Relaxed surfaces of Mg2SiO4 (Imma)

Miller indices refer to the conventional cell with roughly a = 5.7 Å, b = 11.4 Å, c = 8.3 Å. A slab's termination, or an adsorbate's site, needn't be the most stable one. Unless it was free, the lattice is the bulk crystal's, which may come from another functional.

A (001) slab (24 Mg, 48 O and 12 Si atoms), relaxed in r2SCAN+rVV10:
84
Lattice="5.6898 0 0 0 11.4193 0 0 0 26.6565" pbc="T T F"
O 0.073 0.262 7.083
O 0.073 5.448 7.083
O 1.974 8.565 7.11
Mg 0.858 7.081 7.347
Mg 0.858 10.048 7.347
O 0.06 2.855 7.465
Si 0.067 1.399 8.185
Si 0.067 4.311 8.185
Mg 2.914 2.855 9.043
Mg 2.866 8.565 9.018
O 1.482 1.363 9.097
O 4.361 1.37 9.114
O 1.482 4.347 9.097
O 4.361 4.34 9.114
O 4.385 7.174 9.237
O 4.385 9.955 9.237
Mg 2.957 5.781 9.324
O 1.382 7.094 9.294
O 1.382 10.035 9.294
Mg 2.957 11.348 9.324
Si 0.008 7.091 10.201
Si 0.008 10.038 10.201
O 2.895 2.855 11.027
O 0.048 8.565 11.037
O 0.025 5.815 11.228
O 0.025 11.314 11.228
Mg 1.468 1.447 11.254
Mg 4.317 1.459 11.278
Mg 1.468 4.263 11.254
Mg 4.317 4.251 11.278
O 2.894 5.823 11.336
O 2.894 11.306 11.336
O 0.053 2.855 11.502
O 2.883 8.565 11.542
Si 2.888 7.102 12.372
Si 2.888 10.027 12.372
Mg 0.054 8.565 13.111
Mg 0.043 0 13.328
Mg 0.043 5.71 13.328
O 1.526 7.109 13.281
O 4.255 7.117 13.277
O 1.526 10.02 13.281
O 4.255 10.012 13.277
O 1.526 1.4 13.375
O 4.255 1.407 13.38
O 1.526 4.31 13.375
O 4.255 4.303 13.38
Mg 0.054 2.855 13.545
Si 2.888 1.392 14.284
Si 2.888 4.318 14.284
O 2.883 2.855 15.115
O 0.053 8.565 15.155
O 2.894 0.113 15.32
O 2.894 5.597 15.32
O 0.025 0.105 15.429
O 0.025 5.605 15.429
Mg 1.468 7.156 15.402
Mg 4.317 7.169 15.379
Mg 1.468 9.973 15.402
Mg 4.317 9.96 15.379
O 0.048 2.855 15.619
O 2.895 8.565 15.629
Si 0.008 1.381 16.455
Si 0.008 4.329 16.455
Mg 2.957 0.071 17.332
Mg 2.957 5.639 17.332
O 1.382 1.385 17.363
O 4.385 1.464 17.419
O 4.385 4.245 17.419
O 1.382 4.325 17.363
O 4.361 7.08 17.543
O 4.361 10.049 17.543
Mg 2.866 2.855 17.638
O 1.482 7.072 17.56
Mg 2.914 8.565 17.614
O 1.482 10.057 17.56
Si 0.067 7.108 18.471
Si 0.067 10.021 18.471
O 0.06 8.565 19.191
Mg 0.858 1.372 19.31
Mg 0.858 4.338 19.31
O 1.974 2.855 19.547
O 0.073 5.972 19.573
O 0.073 11.157 19.573

A (120) slab (48 Mg, 96 O and 24 Si atoms), relaxed in r2SCAN+rVV10:
168
Lattice="8.2243 0 0 0 16.1214 0 0 0 28.3759" pbc="T T F"
O 3.935 6.467 7.425
O 4.289 14.528 7.425
O 6.584 7.555 7.541
O 1.64 15.616 7.541
Mg 2.911 5.047 8.102
Mg 5.314 13.107 8.102
Si 5.199 7.134 8.155
Si 3.025 15.194 8.155
Mg 7.872 6.702 8.872
Mg 0.352 14.762 8.872
O 1.534 5.944 9.011
O 6.691 14.005 9.011
O 3.85 0.253 9.081
O 4.166 3.967 9.137
Mg 2.336 7.765 9.09
O 4.374 8.314 9.081
O 4.058 12.028 9.137
Mg 5.888 15.825 9.09
O 7.726 0.426 9.194
O 1.527 2.203 9.156
O 5.903 5.947 9.229
O 0.498 8.487 9.194
O 6.698 10.264 9.156
O 2.322 14.007 9.229
Mg 3.371 2.192 9.364
Mg 4.853 10.252 9.364
Si 0.611 1.246 10.021
Si 7.613 9.307 10.021
Si 5.074 4.884 10.162
Si 3.151 12.945 10.162
O 1.569 0.101 10.993
O 6.133 3.96 11.002
O 6.655 8.162 10.993
O 2.091 12.02 11.002
O 4.14 5.89 11.073
Mg 2.03 5.95 11.077
O 8.196 6.082 11.15
O 2.45 7.983 11.117
O 4.084 13.951 11.073
Mg 6.194 14.011 11.077
O 0.029 14.143 11.15
O 5.775 16.043 11.117
O 3.968 2.064 11.24
O 8.062 2.117 11.164
Mg 0.05 4.083 11.151
Mg 4.476 8.037 11.154
O 4.257 10.125 11.24
O 0.162 10.178 11.164
Mg 8.175 12.143 11.151
Mg 3.749 16.098 11.154
Mg 6.04 1.904 11.306
Mg 2.185 9.964 11.306
O 2.053 3.928 11.386
O 6.171 11.989 11.386
Si 7.324 7.055 12.119
Si 0.9 15.116 12.119
Si 3.102 3.057 12.222
Si 5.122 11.118 12.222
O 6.223 6.169 12.976
O 2.001 14.229 12.976
O 4.086 3.976 13.149
O 8.206 7.992 13.137
O 4.138 12.036 13.149
O 0.018 16.053 13.137
O 6.361 1.948 13.236
Mg 0.182 2.012 13.171
O 2.294 1.973 13.245
Mg 6.19 3.994 13.173
O 0.023 4.114 13.206
O 2.026 5.966 13.242
Mg 4.115 6.009 13.155
Mg 2.093 8.006 13.18
O 4.201 8.042 13.233
O 1.863 10.009 13.236
O 5.931 10.034 13.245
Mg 8.042 10.073 13.171
Mg 2.035 12.055 13.173
O 8.201 12.174 13.206
O 6.198 14.027 13.242
Mg 4.11 14.07 13.155
O 4.024 16.103 13.233
Mg 6.131 16.067 13.18
Si 0.965 5.084 14.122
Si 7.259 13.145 14.122
Si 3.147 0.912 14.254
Si 5.078 8.973 14.254
O 2.086 0.03 15.134
O 1.819 4.023 15.131
O 5.975 4.048 15.139
O 0.088 6.015 15.142
O 6.138 8.091 15.134
O 2.249 12.109 15.139
O 6.406 12.084 15.131
O 8.136 14.075 15.142
O 4.089 1.883 15.169
O 0.026 2.021 15.227
Mg 6.147 2.002 15.203
Mg 3.93 3.985 15.205
O 4.094 6.065 15.239
Mg 6.206 6.051 15.196
Mg 0.002 8.048 15.221
O 4.135 9.943 15.169
Mg 2.078 10.063 15.203
O 8.198 10.081 15.227
Mg 4.294 12.045 15.205
Mg 2.019 14.112 15.196
O 4.13 14.126 15.239
Mg 8.222 16.109 15.221
O 2.111 7.888 15.4
O 6.113 15.949 15.4
Si 1.01 2.939 16.154
Si 7.214 11 16.154
Si 3.212 7.002 16.257
Si 5.012 15.063 16.257
O 2.059 2.068 16.99
O 6.166 10.129 16.99
O 0.144 3.932 17.136
Mg 6.297 4.093 17.07
O 8.08 11.993 17.136
Mg 1.927 12.153 17.07
Mg 4.062 1.914 17.225
O 4.274 3.879 17.212
Mg 0.363 6.02 17.222
O 4.084 7.975 17.226
Mg 4.162 9.974 17.225
O 3.95 11.94 17.212
Mg 7.861 14.081 17.222
O 4.141 16.035 17.226
Mg 2.082 0.046 17.299
O 8.197 0.106 17.303
O 6.562 6.075 17.259
Mg 6.143 8.107 17.299
O 0.028 8.167 17.303
O 1.663 14.135 17.259
O 6.203 2.037 17.374
O 2.543 5.895 17.383
O 2.021 10.097 17.374
O 5.681 13.956 17.383
Si 7.263 1.112 18.214
Si 0.961 9.173 18.214
Si 3.501 4.75 18.355
Si 4.723 12.811 18.355
Mg 0.741 3.805 19.012
Mg 7.484 11.865 19.012
O 6.434 0.05 19.147
O 1.791 8.11 19.147
O 8.17 2.029 19.239
O 2.586 3.794 19.22
O 4.61 5.571 19.182
O 0.054 10.09 19.239
O 5.639 11.854 19.22
O 3.614 13.631 19.182
O 0.262 5.743 19.295
Mg 6.448 6.292 19.286
O 7.962 13.804 19.295
Mg 1.776 14.353 19.286
O 2.579 0.052 19.365
O 5.646 8.113 19.365
Mg 3.76 7.356 19.504
Mg 4.465 15.416 19.504
Si 1.087 6.924 20.221
Si 7.138 14.984 20.221
Mg 1.202 0.95 20.274
Mg 7.023 9.01 20.274
O 2.472 6.502 20.835
O 5.753 14.562 20.835
O 8.047 7.59 20.951
O 0.177 15.651 20.951

A (121) slab (24 Mg, 48 O and 12 Si atoms), relaxed in r2SCAN+rVV10:
84
Lattice="7.5897 0 0 -2.3232 9.7271 0 0 0 25.3853" pbc="T T F"
O 3.649 2.582 6.779
O 3.462 5.429 7.269
Mg 2.349 1.341 7.436
Si 3.582 3.847 7.757
O 0.545 9.216 7.884
Mg 2.524 9.702 8.132
O 6.364 1.129 8.181
O 5.601 6.424 8.168
Mg -0.385 7.535 8.255
O 2.059 3.643 8.396
Si 3.985 6.549 8.363
O 3.642 8.12 8.428
O 4.779 3.823 8.91
Mg 7.538 0.015 9.127
Mg -1.015 4.94 9.053
O 0.619 6.138 9.099
O 1.505 1.312 9.225
Si 1.471 2.884 9.696
Mg 5.796 2.148 9.764
O 3.18 5.997 9.819
O -0.065 3.385 9.934
O -1.271 8.237 10.035
Mg 0.342 9.536 10
O 4.388 0.71 10.091
Si 1.597 6.339 10.37
Mg 4.186 4.508 10.786
O 1.576 7.92 10.834
O 2.566 3.119 10.888
O 5.942 5.66 10.861
O 7.088 0.639 10.996
Mg 3.214 9.099 11.08
Si -1.625 7.225 11.289
O 1.149 5.369 11.63
O 5.221 3.044 11.658
Mg 3.79 1.673 11.804
Mg -0.639 4.061 11.792
O 4.397 7.565 11.849
O 2.049 0.44 11.888
Si 0.526 0.965 12.211
O -0.637 7.488 12.562
O 0.519 2.532 12.661
Mg 2.133 3.838 12.693
O 3.746 5.143 12.725
Mg 0.971 8.701 12.693
O 4.903 0.187 12.823
Si 3.74 6.711 13.174
O 7.458 0.11 13.536
O 2.217 7.235 13.497
Mg 4.904 3.615 13.593
Mg 0.476 6.002 13.581
O -0.955 4.632 13.728
O 3.117 2.307 13.756
Si 5.891 0.45 14.096
Mg -1.271 8.304 14.306
O 4.768 7.036 14.389
O 5.913 2.015 14.525
O 1.699 4.557 14.497
Mg 0.079 3.168 14.599
O 0.366 9.482 14.551
Si 2.668 1.336 15.016
O -0.122 6.965 15.294
Mg 1.601 7.867 15.385
O 3.213 9.165 15.351
O 4.33 4.291 15.452
O 1.086 1.678 15.566
Mg 6.059 5.528 15.621
Si 2.794 4.791 15.689
O 2.76 6.364 16.161
O 3.647 1.538 16.287
Mg 5.281 2.736 16.333
Mg 4.317 7.66 16.258
O -0.514 3.852 16.475
Si 0.28 1.127 17.022
O 2.207 4.032 16.99
O -1.7 9.283 16.957
Mg 4.651 0.14 17.13
O 6.254 1.251 17.217
O 5.492 6.546 17.204
Mg -0.582 7.7 17.253
O 1.397 8.186 17.501
Si 0.683 3.828 17.628
Mg 1.917 6.335 17.95
O 0.804 2.247 18.116
O 0.617 5.093 18.606

A (001) slab (24 Mg, 48 O and 12 Si atoms), relaxed in r2SCAN+rVV10:
84
Lattice="5.6898 0 0 0 11.4193 0 0 0 26.6565" pbc="T T F"
O 1.493 1.47 7.15
O 4.197 1.47 7.15
O 1.493 4.449 7.256
O 4.197 4.449 7.256
Mg 0 0.431 7.355
Mg 0 3.317 7.372
Si 2.845 1.429 8.035
Si 2.845 4.414 8.05
O 0 8.562 8.79
O 2.845 2.844 8.952
O 2.845 11.416 8.98
O 2.845 5.678 9.182
Mg 1.364 7.042 9.189
Mg 4.326 7.042 9.189
O 0 0.051 9.263
Mg 1.397 9.879 9.304
Mg 4.293 9.879 9.304
O 0 5.62 9.437
O 2.845 8.515 9.376
O 0 2.832 9.503
Si 0 1.365 10.306
Si 0 4.315 10.357
Mg 2.845 2.831 11.001
O 1.368 1.331 11.192
O 4.322 1.331 11.192
Mg 2.845 5.669 11.249
O 1.372 4.25 11.256
O 4.318 4.25 11.256
O 1.366 7.113 11.338
O 4.323 7.113 11.338
O 1.361 9.97 11.329
O 4.329 9.97 11.329
Mg 2.845 11.389 11.263
Mg 2.845 8.496 11.505
Si 0 7.04 12.232
Si 0 10.006 12.249
O 2.845 2.787 13.065
O 0 8.535 13.072
Mg 1.422 1.422 13.328
Mg 4.267 1.422 13.328
Mg 1.422 4.205 13.328
Mg 4.267 4.205 13.328
O 0 5.791 13.284
O 0 11.263 13.292
O 2.845 5.791 13.372
O 2.845 11.263 13.365
O 0 2.787 13.591
O 2.845 8.535 13.585
Si 2.845 7.04 14.425
Si 2.845 10.006 14.407
Mg 0 8.496 15.151
O 1.478 7.113 15.319
O 4.211 7.113 15.319
O 1.484 9.97 15.328
O 4.206 9.97 15.328
O 1.473 4.25 15.4
O 4.217 4.25 15.4
Mg 0 5.669 15.407
Mg 0 11.389 15.393
O 1.477 1.331 15.465
O 4.213 1.331 15.465
Mg 0 2.831 15.656
Si 2.845 4.315 16.299
Si 2.845 1.365 16.351
O 2.845 2.832 17.153
O 2.845 5.62 17.219
O 0 8.515 17.28
O 2.845 0.051 17.393
Mg 1.448 9.879 17.352
Mg 4.242 9.879 17.352
O 0 5.678 17.475
Mg 1.481 7.042 17.467
Mg 4.209 7.042 17.467
O 0 2.844 17.704
O 0 11.416 17.676
O 2.845 8.562 17.867
Si 0 1.429 18.622
Si 0 4.414 18.606
Mg 2.845 0.431 19.301
Mg 2.845 3.317 19.285
O 1.352 4.449 19.4
O 4.337 4.449 19.4
O 1.352 1.47 19.506
O 4.337 1.47 19.506

A (001) slab (40 Mg, 80 O and 20 Si atoms), relaxed in r2SCAN+rVV10 with the first 54 atoms held:
140
Lattice="5.6898 0 0 0 11.4193 0 0 0 34.8808" pbc="T T F"
O 1.484 1.402 13.388
O 4.206 1.402 13.388
O 1.484 4.308 13.388
O 4.206 4.308 13.388
Mg 0 2.855 13.565
Si 2.845 1.368 14.291
Si 2.845 4.342 14.291
O 2.845 2.855 15.119
O 0 8.565 15.121
O 2.845 0.109 15.343
O 2.845 5.601 15.343
O 0 0.109 15.426
O 0 5.601 15.426
Mg 1.422 7.166 15.384
Mg 4.267 7.166 15.384
Mg 1.422 9.963 15.384
Mg 4.267 9.963 15.384
O 0 2.855 15.65
O 2.845 8.565 15.648
Si 0 1.368 16.478
Si 0 4.342 16.478
Mg 2.845 2.855 17.204
Mg 2.845 0 17.44
O 1.361 1.402 17.381
O 4.328 1.402 17.381
O 1.361 4.308 17.381
O 4.328 4.308 17.381
Mg 2.845 5.71 17.44
O 1.361 7.111 17.5
O 4.328 7.111 17.5
O 1.361 10.018 17.5
O 4.328 10.018 17.5
Mg 2.845 8.565 17.677
Si 0 7.077 18.403
Si 0 10.052 18.403
O 2.845 2.855 19.233
O 0 8.565 19.231
Mg 1.422 1.457 19.496
Mg 4.267 1.457 19.496
Mg 1.422 4.253 19.496
Mg 4.267 4.253 19.496
O 0 5.819 19.455
O 2.845 5.819 19.538
O 0 11.31 19.455
O 2.845 11.31 19.538
O 0 2.855 19.76
O 2.845 8.565 19.762
Si 2.845 7.077 20.59
Si 2.845 10.052 20.59
Mg 0 8.565 21.316
O 1.484 7.111 21.493
O 4.206 7.111 21.493
O 1.484 10.018 21.493
O 4.206 10.018 21.493
O 0.031 0.262 7.086
O 0.031 5.448 7.086
O 1.933 8.565 7.113
Mg 0.818 7.082 7.347
Mg 0.818 10.047 7.347
O 0.016 2.855 7.465
Si 0.025 1.399 8.187
Si 0.025 4.31 8.187
Mg 2.872 2.855 9.047
Mg 2.824 8.565 9.024
O 1.439 1.365 9.1
O 4.319 1.372 9.117
O 1.439 4.345 9.1
O 4.319 4.337 9.117
O 4.342 7.172 9.237
O 4.342 9.957 9.237
Mg 2.914 5.778 9.324
O 1.34 7.093 9.294
O 1.34 10.036 9.294
Mg 2.914 11.351 9.324
Si 5.656 7.088 10.201
Si 5.656 10.041 10.201
O 2.852 2.855 11.032
O 0.004 8.565 11.033
O 5.672 5.813 11.229
O 5.672 11.316 11.229
Mg 1.424 1.448 11.26
Mg 4.274 1.458 11.281
Mg 1.424 4.262 11.26
Mg 4.274 4.252 11.281
O 2.849 5.819 11.333
O 2.849 11.31 11.333
O 0.008 2.855 11.517
O 2.84 8.565 11.532
Si 2.843 7.102 12.364
Si 2.843 10.027 12.364
Mg 0.001 8.565 13.101
Mg 5.688 5.712 13.335
O 1.48 7.109 13.27
O 4.205 7.113 13.273
O 1.48 10.02 13.27
O 4.205 10.016 13.273
Mg 5.688 11.417 13.335
Mg 5.688 0.002 21.546
Mg 5.688 5.708 21.546
O 1.48 1.4 21.611
O 4.205 1.403 21.608
O 1.48 4.31 21.611
O 4.205 4.307 21.608
Mg 0.001 2.855 21.78
Si 2.843 1.392 22.516
Si 2.843 4.318 22.516
O 2.84 2.855 23.349
O 0.008 8.565 23.364
O 2.849 0.109 23.547
O 2.849 5.601 23.547
Mg 1.424 7.157 23.621
Mg 4.274 7.168 23.6
Mg 1.424 9.972 23.621
Mg 4.274 9.961 23.6
O 5.672 0.103 23.652
O 5.672 5.606 23.652
O 0.004 2.855 23.848
O 2.852 8.565 23.848
Si 5.656 1.379 24.68
Si 5.656 4.331 24.68
Mg 2.914 0.069 25.557
O 1.34 1.383 25.587
O 4.342 1.462 25.643
O 4.342 4.247 25.643
O 1.34 4.327 25.587
Mg 2.914 5.641 25.557
O 1.439 7.075 25.781
O 4.319 7.082 25.764
Mg 2.872 8.565 25.834
O 4.319 10.047 25.764
O 1.439 10.054 25.781
Mg 2.824 2.855 25.857
Si 0.025 7.109 26.694
Si 0.025 10.02 26.694
O 0.016 8.565 27.416
Mg 0.818 1.372 27.533
Mg 0.818 4.338 27.533
O 1.933 2.855 27.768
O 0.031 5.971 27.794
O 0.031 11.158 27.794

A (001) slab (40 Mg, 80 O and 20 Si atoms), relaxed in r2SCAN+rVV10 with the first 52 atoms held:
140
Lattice="5.6898 0 0 0 11.4193 0 0 0 34.8808" pbc="T T F"
O 2.845 5.819 13.37
O 2.845 11.31 13.37
O 0 2.855 13.592
O 2.845 8.565 13.593
Si 2.845 7.077 14.422
Si 2.845 10.052 14.422
Mg 0 8.565 15.148
O 1.484 7.111 15.325
O 4.206 7.111 15.325
O 1.484 10.018 15.325
O 4.206 10.018 15.325
Mg 0 0 15.384
O 1.484 1.402 15.444
O 4.206 1.402 15.444
O 1.484 4.308 15.444
O 4.206 4.308 15.444
Mg 0 5.71 15.384
Mg 0 2.855 15.621
Si 2.845 1.368 16.347
Si 2.845 4.342 16.347
O 2.845 2.855 17.175
O 0 8.565 17.177
O 2.845 0.109 17.399
O 2.845 5.601 17.399
Mg 1.422 7.166 17.44
Mg 4.267 7.166 17.44
Mg 1.422 9.963 17.44
Mg 4.267 9.963 17.44
O 0 0.109 17.482
O 0 5.601 17.482
O 0 2.855 17.706
O 2.845 8.565 17.704
Si 0 1.368 18.534
Si 0 4.342 18.534
Mg 2.845 2.855 19.26
O 1.361 1.402 19.437
O 4.328 1.402 19.437
O 1.361 4.308 19.437
O 4.328 4.308 19.437
Mg 2.845 0 19.496
Mg 2.845 5.71 19.496
O 1.361 7.111 19.556
O 4.328 7.111 19.556
O 1.361 10.018 19.556
O 4.328 10.018 19.556
Mg 2.845 8.565 19.733
Si 0 7.077 20.459
Si 0 10.052 20.459
O 2.845 2.855 21.289
O 0 8.565 21.287
O 0 5.819 21.511
O 0 11.31 21.511
O 1.492 1.512 7.149
O 4.197 1.512 7.149
O 1.492 4.491 7.251
O 4.198 4.491 7.251
Mg 0 0.472 7.357
Mg 0 3.358 7.368
Si 2.845 1.47 8.034
Si 2.845 4.456 8.045
O 0 8.606 8.792
O 2.845 2.886 8.949
O 2.845 0.04 8.98
O 2.845 5.721 9.176
Mg 1.364 7.087 9.187
Mg 4.325 7.087 9.187
O 0 0.094 9.266
Mg 1.398 9.922 9.308
Mg 4.292 9.922 9.308
O 0 5.664 9.433
O 2.845 8.557 9.379
O 0 2.875 9.501
Si 0 1.408 10.307
Si 0 4.358 10.352
Mg 2.845 2.873 10.996
O 1.368 1.377 11.193
O 4.322 1.377 11.193
Mg 2.845 5.711 11.242
Mg 2.845 0.011 11.276
O 1.372 4.294 11.252
O 4.318 4.294 11.252
O 1.367 7.153 11.339
O 4.323 7.153 11.339
O 1.362 10.012 11.331
O 4.328 10.012 11.331
Mg 2.845 8.539 11.512
Si 0 7.083 12.231
Si 0 10.051 12.251
O 2.845 2.839 13.063
O 0 8.576 13.072
Mg 1.425 1.467 13.33
Mg 4.264 1.467 13.33
Mg 1.429 4.254 13.322
Mg 4.261 4.254 13.322
O 0 5.83 13.283
O 0 11.316 13.282
Mg 1.419 1.467 21.551
Mg 4.27 1.467 21.551
Mg 1.416 4.254 21.559
Mg 4.274 4.254 21.559
O 2.845 5.83 21.598
O 2.845 11.316 21.598
O 0 2.839 21.817
O 2.845 8.576 21.809
Si 2.845 10.051 22.629
Si 2.845 7.083 22.65
Mg 0 8.539 23.369
O 1.478 7.153 23.542
O 4.212 7.153 23.542
O 1.483 10.012 23.55
O 4.207 10.012 23.55
Mg 0 0.011 23.605
O 1.473 4.294 23.629
O 4.216 4.294 23.629
Mg 0 5.711 23.639
O 1.477 1.377 23.687
O 4.213 1.377 23.687
Mg 0 2.873 23.885
Si 2.845 4.358 24.529
Si 2.845 1.408 24.574
O 2.845 2.875 25.379
O 2.845 5.664 25.447
O 0 8.557 25.502
O 2.845 0.094 25.615
Mg 1.447 9.922 25.573
Mg 4.243 9.922 25.573
O 0 5.721 25.704
Mg 1.481 7.087 25.693
Mg 4.209 7.087 25.693
O 0 0.04 25.9
O 0 2.886 25.932
O 2.845 8.606 26.089
Si 0 1.47 26.847
Si 0 4.456 26.836
Mg 2.845 0.472 27.524
Mg 2.845 3.358 27.513
O 1.353 4.491 27.63
O 4.337 4.491 27.63
O 1.353 1.512 27.732
O 4.337 1.512 27.732
